Relaxed point defects in ZrS2 (Pnnm)

Each is one defect in a periodic cell, named by the atoms that it adds and removes. Nearby atoms may have rearranged, and its site needn't be the most stable one. Unless it was free, the lattice is the bulk crystal's, which may come from another functional.

One S vacancy (S31Zr16, charge +2), relaxed in r2SCAN:
47
Lattice="-5.8155 -6.3073 7.444 5.8155 -6.3073 7.444 -5.8155 6.3073 7.444" pbc="T T T"
S -1.25 1.114 1.774
S -1.415 -2.1 3.461
Zr -2.655 -2.91 5.303
S -1.366 1.018 5.549
Zr 2.9 -3.166 5.578
Zr -2.928 3.16 5.581
Zr -0.026 -6.289 7.439
S 1.534 -4.207 7.441
S -1.564 -2.223 7.439
Zr -0.097 -0.112 7.44
S -4.296 2.092 7.442
S 1.33 -7.384 9.282
S -4.362 -7.238 9.252
S -1.409 -5.191 9.298
Zr 2.9 -3.163 9.3
S -4.453 -1.098 9.295
S -7.235 0.992 9.296
S -1.365 1.02 9.328
Zr -2.927 3.162 9.298
Zr -2.663 -2.917 9.573
S -4.252 -4.112 11.037
Zr -0.033 -6.312 11.139
Zr -5.754 -6.236 11.136
S -1.553 -8.428 11.155
S 1.537 -4.226 11.167
S -7.369 -2.12 11.17
Zr -5.848 -0.004 11.188
S -4.279 2.082 11.156
S -1.422 -2.095 11.407
S -4.48 -7.355 13.006
S 1.37 -7.399 13.028
S -1.424 -5.32 13.026
S -4.479 -1.07 13.042
S -7.229 1.115 13.024
Zr -3.04 -3.281 13.071
S -10.185 -0.939 13.071
S -1.245 1.117 13.108
S -1.576 -8.401 14.883
Zr -0.004 -6.32 14.884
S -4.444 -4.187 14.879
S -1.57 -2.292 14.883
S -7.368 -2.116 14.883
Zr -0.178 -0.314 14.885
Zr -3.044 -3.285 16.695
S -4.475 -7.346 16.761
Zr -5.75 -6.229 18.634
S -4.248 -4.109 18.736

One Zr vacancy (S32Zr15, charge -4), loosely relaxed in r2SCAN:
47
Lattice="-5.8155 -6.3073 7.444 5.8155 -6.3073 7.444 -5.8155 6.3073 7.444" pbc="T T T"
S -1.395 1.077 1.928
Zr -0.003 0.001 3.693
S -1.573 -2.104 3.762
Zr 3.014 -3.302 5.568
Zr -2.973 -3.215 5.633
S -1.351 1.075 5.589
S -4.275 -4.179 7.441
S 1.524 -4.208 7.441
S -1.55 -2.115 7.439
Zr 0.001 -0.002 7.438
S -4.281 2.095 7.44
Zr -2.971 -3.214 9.248
S 1.374 -7.337 9.298
S -1.372 -5.279 9.297
Zr 3.014 -3.3 9.313
S -4.449 -1.037 9.304
S -7.18 1.036 9.303
S -1.349 1.071 9.292
S -4.422 -7.384 9.376
S -1.572 -2.104 11.119
S -1.491 -8.421 11.174
Zr 0.003 -6.307 11.17
S -4.241 -4.206 11.204
S 1.492 -4.195 11.174
S -7.304 -2.115 11.151
Zr -5.815 0.001 11.155
S -4.323 2.111 11.151
S -4.464 -7.383 13.028
S 1.367 -7.345 13.022
S -1.365 -5.271 13.022
Zr -8.827 -3.007 13.012
S -4.442 -1.031 13.027
S -7.188 1.029 13.027
S -1.393 1.076 12.952
Zr -2.843 -3.096 13.074
S -1.532 -8.406 14.884
Zr 0.002 -6.307 14.884
S -4.264 -4.194 14.885
S -7.335 -2.102 14.883
S -1.539 -2.131 14.881
Zr -5.814 0 14.883
S -4.464 -7.384 16.736
Zr -2.84 -3.093 16.691
Zr -8.826 -3.006 16.756
Zr -5.813 -6.308 18.634
S -4.239 -4.205 18.563
S -4.419 -7.385 20.398

One interstitial S atom (S33Zr16, charge -2), loosely relaxed in r2SCAN:
49
Lattice="-5.8155 -6.3073 7.444 5.8155 -6.3073 7.444 -5.8155 6.3073 7.444" pbc="T T T"
S -1.292 1.04 1.786
Zr -0.065 -0.047 3.738
S -1.671 -2.066 3.762
Zr 2.935 -3.22 5.597
S -4.306 -0.946 5.625
S -1.336 1.052 5.605
Zr -2.975 -3.333 5.696
Zr -0.297 -6.187 7.441
Zr -5.351 -5.928 7.442
S -2.833 -5.298 7.442
S 1.557 -4.214 7.441
S -4.875 -3.455 7.444
S -1.556 -2.102 7.443
Zr 0.013 -0.059 7.442
Zr -5.797 0.048 7.444
S -4.213 2.123 7.443
S 1.291 -7.357 9.226
Zr -2.975 -3.336 9.189
S -4.543 -7.479 9.323
Zr 2.935 -3.223 9.289
S -4.307 -0.945 9.259
S -7.107 1.092 9.307
S -1.336 1.051 9.278
S -1.002 -4.98 9.584
S -7.321 -2.11 11.137
S -1.67 -2.065 11.124
Zr -5.713 -0.118 11.09
Zr -0.064 -0.043 11.146
S -4.109 2.04 11.136
S -1.506 -8.415 11.19
Zr 0.102 -6.424 11.245
S -4.258 -4.281 11.156
S 1.702 -4.264 11.193
S -6.82 1.327 12.743
S -4.489 -7.416 12.992
S -1.295 -5.216 13.022
Zr -8.702 -3.127 13.015
Zr -2.916 -3.083 13.058
S -4.522 -1.05 13.105
S -1.293 1.041 13.099
S -1.717 -8.25 14.885
S -4.248 -4.262 14.887
S -7.294 -2.137 14.886
S -1.585 -2.098 14.886
Zr -2.919 -3.08 16.712
S -4.49 -7.416 16.78
Zr -8.701 -3.126 16.759
S -4.257 -4.28 18.618
S -4.541 -7.478 20.449

One interstitial S atom (S33Zr16, charge -1, atomic moments summing to 0.7 μB), loosely relaxed in r2SCAN:
49
Lattice="-5.8155 -6.3073 7.444 5.8155 -6.3073 7.444 -5.8155 6.3073 7.444" pbc="T T T"
S -1.33 0.995 1.833
S -1.649 -2.079 3.778
Zr -0.036 -0.046 3.762
Zr 2.947 -3.229 5.567
S -4.317 -0.938 5.634
S -1.332 1.048 5.613
Zr -3.007 -3.273 5.669
Zr -0.259 -6.166 7.442
Zr -5.51 -6.075 7.443
S -3.021 -5.212 7.444
S 1.589 -4.191 7.442
S -4.965 -3.53 7.443
S -1.574 -2.102 7.442
Zr 0.025 -0.056 7.441
Zr -5.78 0.127 7.445
S -4.203 2.15 7.442
S 1.305 -7.347 9.222
Zr -3.007 -3.275 9.216
S -4.544 -7.495 9.346
Zr 2.947 -3.229 9.319
S -4.318 -0.939 9.251
S -1.333 1.046 9.271
S -7.129 1.078 9.315
S -1.031 -4.987 9.551
S -7.298 -2.112 11.142
S -1.647 -2.079 11.109
Zr -5.716 -0.105 11.11
Zr -0.035 -0.044 11.123
S -4.122 2.054 11.137
S -1.486 -8.418 11.185
Zr 0.097 -6.411 11.224
S -4.261 -4.27 11.163
S 1.692 -4.252 11.191
S -6.85 1.319 12.777
S -4.435 -7.414 13.02
S -1.315 -5.229 13.014
Zr -8.681 -3.123 13.01
Zr -2.904 -3.078 13.049
S -4.511 -1.042 13.108
S -1.331 0.996 13.053
S -1.464 -8.403 14.885
S -4.238 -4.236 14.887
S -7.316 -2.084 14.885
S -1.555 -2.067 14.886
Zr -2.907 -3.076 16.722
S -4.434 -7.414 16.752
Zr -8.681 -3.124 16.762
S -4.261 -4.269 18.611
S -4.542 -7.492 20.428

One interstitial Zr atom (S32Zr17, charge +4), relaxed in r2SCAN:
49
Lattice="-5.8155 -6.3073 7.444 5.8155 -6.3073 7.444 -5.8155 6.3073 7.444" pbc="T T T"
S -1.467 1.04 1.93
S -1.476 -2.159 3.682
Zr -2.851 -3.054 5.536
Zr -2.959 3.056 5.54
S -1.411 1.013 5.59
Zr 0.429 -6.258 7.442
S -4.326 -4.227 7.443
S 1.547 -4.068 7.444
S -1.506 -2.13 7.444
S -4.305 2.129 7.443
S -4.463 -7.327 9.21
S -1.347 -5.286 9.207
Zr -2.853 -3.057 9.347
S -4.399 -1.013 9.295
S -7.208 0.984 9.317
S -1.413 1.01 9.296
Zr -2.958 3.054 9.347
S 1.469 -7.348 9.372
S -1.53 -8.41 11.088
S -4.282 -4.206 11.091
S 1.486 -4.153 11.129
Zr -5.79 -0.041 11.114
Zr -5.837 -6.269 11.216
Zr 0.025 -6.348 11.215
S -1.48 -2.156 11.202
S -7.343 -2.104 11.241
S -4.334 2.157 11.201
Zr -2.875 -9.35 12.997
S -4.417 -7.291 13.013
S 1.417 -7.318 13.034
S -1.394 -5.325 13.011
Zr -2.937 -3.267 12.996
S -4.342 -1.039 12.956
S -1.462 1.041 12.958
S -7.164 1.018 13.12
S -1.459 -8.458 14.886
Zr -5.798 -6.313 14.886
Zr -0.015 -6.302 14.887
S -4.353 -4.157 14.887
S -1.542 -2.241 14.887
S -7.298 -2.082 14.887
Zr -0.425 -0.052 14.889
Zr -8.721 -0.002 14.887
Zr -2.874 -9.346 16.778
S -4.415 -7.289 16.761
Zr -2.939 -3.267 16.776
Zr -5.836 -6.27 18.558
S -4.281 -4.205 18.686
S -4.465 -7.33 20.566

One interstitial Zr atom (S32Zr17, charge +3, atomic moments summing to 0.6 μB), relaxed in r2SCAN:
49
Lattice="-5.8155 -6.3073 7.444 5.8155 -6.3073 7.444 -5.8155 6.3073 7.444" pbc="T T T"
S -1.472 1.03 1.923
S -1.474 -2.143 3.695
Zr -2.848 -3.077 5.543
Zr -2.962 3.076 5.541
S -1.398 1.029 5.607
Zr -2.905 -6.306 7.443
Zr 0.329 -6.304 7.442
S -4.337 -4.197 7.443
S 1.541 -4.115 7.443
S -1.493 -2.136 7.443
S -4.317 2.135 7.443
S -4.452 -7.337 9.236
S -1.356 -5.277 9.235
Zr -2.849 -3.077 9.343
S -4.413 -1.03 9.279
S -7.205 0.997 9.328
S -1.398 1.028 9.279
Zr -2.963 3.075 9.344
S 1.477 -7.337 9.367
S -1.536 -8.417 11.108
S -4.275 -4.198 11.109
S 1.481 -4.167 11.138
Zr -5.783 -0.056 11.113
Zr 0.032 -6.364 11.217
Zr -5.843 -6.253 11.216
S -7.351 -2.109 11.22
S -1.477 -2.141 11.19
S -4.337 2.142 11.192
Zr -2.894 -9.384 13.008
S -4.422 -7.305 13.002
S -1.389 -5.311 13.001
Zr -2.917 -3.232 13.009
S -4.338 -1.03 12.962
S -1.472 1.03 12.964
S 1.403 -7.337 13.051
S -7.173 1.029 13.093
S -1.494 -8.439 14.886
Zr -5.784 -6.331 14.887
Zr -0.027 -6.285 14.887
S -4.318 -4.176 14.888
S -1.536 -2.193 14.887
S -7.292 -2.11 14.887
Zr -0.324 -0.004 14.888
Zr -2.894 -9.383 16.765
S -4.421 -7.305 16.774
Zr -2.917 -3.231 16.766
Zr -5.842 -6.253 18.558
S -4.275 -4.198 18.666
S -4.453 -7.339 20.54

S in place of one Zr atom (S33Zr15, charge -2), loosely relaxed in r2SCAN:
48
Lattice="-5.8155 -6.3073 7.444 5.8155 -6.3073 7.444 -5.8155 6.3073 7.444" pbc="T T T"
S -1.519 -2.09 3.722
S -1.368 1.062 5.506
Zr -2.863 -3.165 5.623
S 5.269 -5.792 7.448
S 1.48 -4.152 7.441
S -4.14 -4.043 7.439
S -1.428 -2.086 7.441
Zr -5.765 0.038 7.443
S -4.246 2.106 7.444
Zr -0.113 0.116 7.45
S 4.217 -5.378 9.192
S 1.373 -7.384 9.278
S -1.347 -5.299 9.314
Zr -2.86 -3.166 9.254
S -4.418 -1.043 9.294
S -7.151 1.003 9.328
S -4.397 -7.359 9.366
S -1.367 1.059 9.384
Zr -5.721 -6.349 11.144
S 1.611 -4.276 11.119
S -7.283 -2.178 11.123
S -1.472 -8.482 11.201
Zr 0.029 -6.356 11.166
S -4.252 -4.216 11.154
S -1.524 -2.094 11.163
Zr -5.787 -0.05 11.161
S -4.209 2.036 11.204
Zr -2.951 -9.391 13.048
S 1.395 -7.352 13.032
S -1.337 -5.306 12.999
Zr -8.783 -3.036 12.999
S -7.166 1.005 13.012
S -4.444 -7.322 13.056
Zr -2.862 -3.159 13.067
S -4.439 -1.073 13.05
S -1.59 0.94 13.143
S -1.492 -8.459 14.884
S -4.306 -4.21 14.889
S -1.518 -2.331 14.888
S -7.326 -2.145 14.885
Zr -5.828 -0.025 14.885
Zr -2.945 -9.393 16.719
S -4.45 -7.323 16.719
Zr -2.86 -3.154 16.707
Zr -8.792 -3.022 16.772
Zr -5.722 -6.35 18.648
S -4.247 -4.218 18.621
S -4.393 -7.371 20.409

S in place of one Zr atom (S33Zr15, charge -4), loosely relaxed in r2SCAN:
48
Lattice="-5.8155 -6.3073 7.444 5.8155 -6.3073 7.444 -5.8155 6.3073 7.444" pbc="T T T"
S -1.419 1.037 1.917
S -1.586 -2.095 3.767
Zr 2.906 -3.223 5.608
S -1.348 1.009 5.59
Zr -2.837 3.016 5.635
Zr -2.953 -3.161 5.669
Zr 0 -6.294 7.472
S 1.483 -4.183 7.503
S -4.296 -4.036 7.482
S -1.535 -2.097 7.483
Zr 0.01 -0.016 7.544
S -4.335 2.152 7.452
S 1.353 -7.32 9.345
S -1.411 -5.277 9.325
Zr -2.956 -3.187 9.297
S -4.431 -0.982 9.338
S -7.244 1.018 9.331
S -1.355 1.081 9.345
S -4.364 -7.369 9.398
Zr 3.009 -3.322 9.367
Zr -3.001 3.239 9.359
Zr -5.782 -6.338 11.08
S -4.471 2.196 11.143
S -1.514 -8.402 11.205
Zr -0.045 -6.308 11.206
S -4.288 -4.195 11.206
S 1.468 -4.18 11.226
S -7.228 -2.168 11.165
S -1.565 -2.128 11.197
Zr -5.819 0.039 11.175
Zr 0.023 -0.046 11.297
S -9.533 -0.984 12.523
S -1.749 1.105 12.737
S -4.485 -7.343 13.042
S 1.349 -7.31 13.056
S -1.396 -5.269 13.067
Zr -2.923 -3.116 13.106
S -4.459 -1.017 13.058
S -7.17 1.082 13.084
S -1.545 -8.411 14.93
Zr -0.051 -6.347 14.918
S -4.337 -4.198 14.926
S -1.65 -2.193 14.936
S -7.349 -2.108 14.918
S -4.477 -7.419 16.74
Zr -2.92 -3.132 16.765
S -4.306 -4.172 18.66
S -5.323 -6.739 21.104

S in place of one Zr atom (S33Zr15, charge -1, atomic moments summing to 0.7 μB), loosely relaxed in r2SCAN:
48
Lattice="-5.8155 -6.3073 7.444 5.8155 -6.3073 7.444 -5.8155 6.3073 7.444" pbc="T T T"
S -1.539 -2.088 3.708
S -1.374 1.045 5.485
Zr -2.877 -3.176 5.608
S 5.28 -5.848 7.445
S 1.489 -4.152 7.442
S -4.202 -4.068 7.443
S -1.463 -2.106 7.443
Zr -5.755 0.043 7.442
Zr -0.164 0.134 7.447
S -4.232 2.103 7.443
S 4.286 -5.337 9.157
S 1.399 -7.367 9.278
S -1.351 -5.298 9.311
Zr -2.876 -3.176 9.276
S -4.415 -1.045 9.295
S -7.149 1.008 9.327
S -4.396 -7.367 9.36
S -1.376 1.045 9.404
S 1.626 -4.279 11.106
S -4.266 -4.224 11.147
S -7.283 -2.181 11.115
S -1.468 -8.488 11.213
Zr -5.694 -6.381 11.158
Zr 0.033 -6.35 11.17
S -1.539 -2.089 11.177
Zr -5.783 -0.045 11.159
S -4.193 2.03 11.221
S 1.4 -7.353 13.032
S -1.336 -5.299 13.001
Zr -8.78 -3.031 12.996
S -7.166 1.009 13.014
Zr -2.974 -9.349 13.052
S -4.448 -7.301 13.087
Zr -2.877 -3.165 13.066
S -4.415 -1.06 13.051
S -1.523 0.975 13.175
S -1.498 -8.45 14.885
S -4.322 -4.208 14.889
S -1.498 -2.343 14.887
S -7.319 -2.15 14.887
Zr -5.83 -0.033 14.885
Zr -2.973 -9.349 16.716
S -4.446 -7.301 16.688
Zr -2.876 -3.163 16.706
Zr -8.783 -3.027 16.777
Zr -5.694 -6.381 18.618
S -4.264 -4.224 18.626
S -4.399 -7.374 20.415

S in place of one Zr atom (S33Zr15, charge -3, atomic moments summing to 0.7 μB), loosely relaxed in r2SCAN:
48
Lattice="-5.8155 -6.3073 7.444 5.8155 -6.3073 7.444 -5.8155 6.3073 7.444" pbc="T T T"
S -1.42 1.043 1.907
Zr 0.03 -0.037 3.605
S -1.579 -2.103 3.762
S -1.354 0.976 5.593
Zr -2.78 2.97 5.627
Zr -2.967 -3.161 5.651
S -4.321 2.167 7.444
Zr 0.01 -6.289 7.474
S 1.488 -4.174 7.478
S -4.298 -4.087 7.458
S -1.537 -2.115 7.469
Zr 0.019 -0.034 7.558
S 1.367 -7.306 9.34
S -1.398 -5.267 9.318
Zr -2.97 -3.202 9.277
S -4.437 -1.004 9.331
S -7.212 1.035 9.336
S -1.367 1.056 9.341
S -4.377 -7.392 9.379
Zr 2.999 -3.323 9.361
S -1.509 -8.381 11.189
Zr -0.04 -6.305 11.203
S -4.305 -4.195 11.196
S 1.475 -4.14 11.244
S -7.292 -2.127 11.194
S -1.57 -2.137 11.188
Zr -5.796 0.043 11.18
S -4.389 2.163 11.179
Zr -0.02 -0.066 11.267
S -9.626 -0.912 12.662
S -1.639 1.188 12.754
S -4.472 -7.324 13.033
Zr -2.92 -9.441 13.066
S 1.356 -7.306 13.054
S -1.392 -5.267 13.061
Zr -2.937 -3.136 13.097
S -4.443 -1.012 13.059
S -7.183 1.064 13.061
S 0.33 -0.518 13.715
S -1.54 -8.403 14.94
Zr -0.033 -6.319 14.917
S -4.342 -4.208 14.926
S -1.649 -2.218 14.931
S -7.321 -2.124 14.915
S -4.46 -7.405 16.76
Zr -8.789 -3.061 16.786
Zr -2.93 -3.137 16.774
S -4.314 -4.181 18.643

Zr in place of one S atom (S31Zr17, charge +4), loosely relaxed in r2SCAN:
48
Lattice="-5.8155 -6.3073 7.444 5.8155 -6.3073 7.444 -5.8155 6.3073 7.444" pbc="T T T"
S -1.309 1.046 1.753
S -1.358 -2.145 3.398
Zr -2.621 -2.9 5.255
Zr 2.938 -3.2 5.491
S -1.319 1 5.476
Zr -2.929 3.064 5.618
S 1.47 -4.215 7.3
S -1.443 -2.257 7.365
Zr -0.048 -0.076 7.419
S -4.266 2.072 7.452
S 1.412 -7.375 9.243
S -4.278 -7.192 9.178
Zr 2.64 -3.261 9.242
S -4.326 -1.057 9.239
S -1.346 -5.227 9.257
S -1.361 0.992 9.283
Zr -5.855 -3.066 9.424
Zr -2.488 -2.92 9.515
S -4.167 -4.227 10.953
S -1.466 -8.489 11.124
Zr 0.01 -6.368 11.098
S -7.351 -2.109 11.118
S -4.228 2.074 11.096
Zr -5.692 -6.368 11.163
S 1.481 -4.233 11.204
Zr -5.863 0.138 11.212
S -1.352 -2.08 11.413
S -4.464 -1.069 12.943
S -4.343 -7.354 13.025
S 1.399 -7.419 13.025
S -1.432 -5.355 12.964
Zr -2.992 -3.21 13.003
S -10.112 -0.99 12.984
S -7.28 1.055 13.017
S -1.187 1.103 13.116
Zr -0.026 -6.286 14.792
S -4.408 -4.201 14.798
S -7.3 -2.181 14.821
Zr -0.086 -0.418 14.773
S -1.488 -8.505 14.936
S -1.534 -2.337 14.85
Zr -5.808 -0.059 14.867
Zr -3.026 -3.335 16.627
S -4.42 -7.343 16.732
S -1.436 -5.382 16.69
Zr -8.68 -3.084 16.699
Zr -5.729 -6.187 18.585
S -4.222 -4.109 18.687

Zr in place of one S atom (S31Zr17, charge +6), loosely relaxed in r2SCAN:
48
Lattice="-5.8155 -6.3073 7.444 5.8155 -6.3073 7.444 -5.8155 6.3073 7.444" pbc="T T T"
S -1.375 -2.005 3.389
Zr -2.481 -2.948 5.268
Zr 2.718 -3.255 5.445
S -1.347 0.99 5.496
S 1.546 -4.245 7.432
S -1.48 -2.268 7.436
Zr -0.161 -0.059 7.436
Zr -5.793 0.268 7.442
S -4.194 2.099 7.437
Zr -5.807 -3.127 7.454
S -6.754 -4.881 9.109
S -4.654 -1.49 9.131
S -4.303 -7.238 9.222
S 1.411 -7.367 9.308
S -1.373 -5.263 9.305
S -7.198 0.962 9.343
Zr 2.701 -3.272 9.436
S -1.36 0.975 9.376
Zr -2.471 -2.939 9.613
S -4.078 -4.179 11.029
Zr -0.073 -6.401 11.102
S -7.407 -2.157 11.107
S -4.256 1.957 11.053
S -1.581 -8.465 11.2
Zr -5.622 -6.25 11.193
Zr -5.889 -0.104 11.217
S 1.547 -4.34 11.29
S -1.385 -1.996 11.502
S -4.444 -7.368 13.033
S -1.396 -5.36 12.985
Zr -8.651 -3.113 13.034
S -4.412 -1.072 13.019
S -7.194 1.036 13.017
Zr -3.045 -3.268 13.086
S -10.121 -0.927 13.097
S -0.921 -11.172 13.223
S 1.153 -7.813 13.2
S -1.912 -8.126 14.892
S -4.414 -4.23 14.89
S -1.483 -2.403 14.877
S -7.253 -2.191 14.892
Zr -0.106 -0.429 14.884
Zr -5.77 -0.044 14.879
S -4.458 -7.382 16.736
Zr -3.044 -3.246 16.678
Zr -8.659 -3.128 16.741
Zr -5.626 -6.245 18.57
S -4.079 -4.185 18.723

Zr in place of one S atom (S31Zr17, charge +5, atomic moments summing to 0.6 μB), loosely relaxed in r2SCAN:
48
Lattice="-5.8155 -6.3073 7.444 5.8155 -6.3073 7.444 -5.8155 6.3073 7.444" pbc="T T T"
S -1.3 1.07 1.77
S -1.347 -2.167 3.387
Zr -2.621 -2.898 5.251
S -1.316 1.006 5.454
Zr -2.954 3.054 5.633
S 1.467 -4.221 7.281
S -1.423 -2.247 7.349
Zr -0.067 -0.042 7.413
S -4.28 2.075 7.47
S 1.432 -7.376 9.241
S -4.277 -7.196 9.177
S -1.335 -5.245 9.247
Zr 2.55 -3.239 9.236
S -4.319 -1.108 9.231
S -1.374 0.984 9.288
Zr -5.898 -3.035 9.506
Zr -2.399 -2.936 9.504
S -4.123 -4.233 10.898
S -1.445 -8.509 11.127
Zr 0.018 -6.391 11.095
S -7.417 -2.068 11.118
S -4.225 2.097 11.103
Zr -5.691 -6.407 11.165
S 1.47 -4.232 11.207
Zr -5.863 0.192 11.23
S -1.31 -2.103 11.413
Zr -2.866 -9.492 12.944
S -4.469 -1.073 12.915
S 1.411 -7.409 13.024
S -4.334 -7.337 13.026
S -1.439 -5.368 12.952
Zr -2.992 -3.205 13.01
S -10.126 -0.987 12.997
S -7.286 1.05 13.036
S -1.221 1.083 13.113
Zr -0.027 -6.277 14.773
S -4.415 -4.176 14.784
S -1.533 -2.344 14.843
S -7.296 -2.197 14.807
Zr -0.098 -0.406 14.782
Zr -5.796 -0.093 14.867
S -1.466 -8.53 14.964
Zr -3.02 -3.354 16.634
S -4.425 -7.318 16.72
S -1.431 -5.391 16.684
Zr -8.673 -3.08 16.704
Zr -5.732 -6.175 18.604
S -4.228 -4.1 18.692
